Relaxed point defects in PbZrO3 (Pbam)

Each is one defect in a periodic cell, named by the atoms that it adds and removes. Nearby atoms may have rearranged, and its site needn't be the most stable one. Unless it was free, the lattice is the bulk crystal's, which may come from another functional.

One interstitial Li atom (LiO48Pb16Zr16), relaxed in r2SCAN with the lattice free:
81
Lattice="5.9488 -0.0192 8.2642 5.9488 -0.0192 -8.2642 17.808 11.7918 0" pbc="T T T"
Zr 13.309 4.456 -6.174
Zr 16.409 7.324 -6.212
O 14.848 5.884 -5.886
O 5.961 -0.011 -5.849
O 10.554 1.77 -4.152
Pb 19.67 7.381 -4.18
O 16.193 7.677 -4.159
Pb 22.631 10.289 -4.182
Pb 7.076 1.458 -4.103
O 13.513 4.07 -4.126
Pb 10.037 4.366 -4.105
O 19.153 9.976 -4.133
O 14.859 5.862 -2.399
O 23.745 11.758 -2.436
O 11.879 5.883 -2.202
O 17.828 5.864 -2.217
O 20.783 11.779 -2.196
Zr 4.372 1.443 -2.084
Zr 10.364 1.445 -2.094
Zr 13.298 4.423 -2.073
Zr 16.397 7.29 -2.11
Zr 19.386 10.323 -2.084
Zr 25.291 10.282 -2.094
O 9.122 3.086 -1.952
O 14.635 8.68 -1.952
O 26.732 11.76 -2.031
O 6.103 2.833 -1.898
O 17.655 8.933 -1.898
O 12.06 2.789 -1.815
O 15.019 3.019 -1.834
O 20.636 8.709 -1.834
O 23.595 8.938 -1.815
O 4.738 1.241 -0.01
O 10.556 1.168 -0.01
Pb 13.07 1.515 -0.01
Pb 7.017 1.805 -0.01
Pb 10.086 4.309 -0.01
Pb 16.007 4.285 -0.01
O 7.674 4.552 -0.01
O 13.653 4.698 -0.01
O 22.003 7.03 -0.01
O 16.084 7.214 -0.01
Pb 19.649 7.443 -0.01
Pb 13.671 7.457 -0.01
Pb 16.74 9.961 -0.01
Pb 22.585 10.212 -0.01
O 19.02 10.525 -0.01
O 25.099 10.56 -0.01
Li 26.732 11.76 -0.01
O 12.06 2.789 1.794
O 15.019 3.019 1.814
O 20.636 8.709 1.814
O 23.595 8.938 1.794
O 6.103 2.833 1.878
O 9.122 3.086 1.931
O 14.635 8.68 1.931
O 17.655 8.933 1.878
O 26.732 11.76 2.01
Zr 4.372 1.443 2.063
Zr 10.364 1.445 2.074
Zr 13.298 4.423 2.053
Zr 16.397 7.29 2.09
Zr 19.386 10.323 2.063
Zr 25.291 10.282 2.074
O 11.879 5.883 2.182
O 17.828 5.864 2.196
O 20.783 11.779 2.175
O 14.859 5.862 2.378
O 23.745 11.758 2.415
Pb 7.076 1.458 4.082
O 10.554 1.77 4.132
O 13.513 4.07 4.105
Pb 10.037 4.366 4.085
O 16.193 7.677 4.138
O 19.153 9.976 4.112
Pb 19.67 7.381 4.159
Pb 22.631 10.289 4.161
O 5.961 -0.011 5.828
O 14.848 5.884 5.866
Zr 13.309 4.456 6.154
Zr 16.409 7.324 6.191
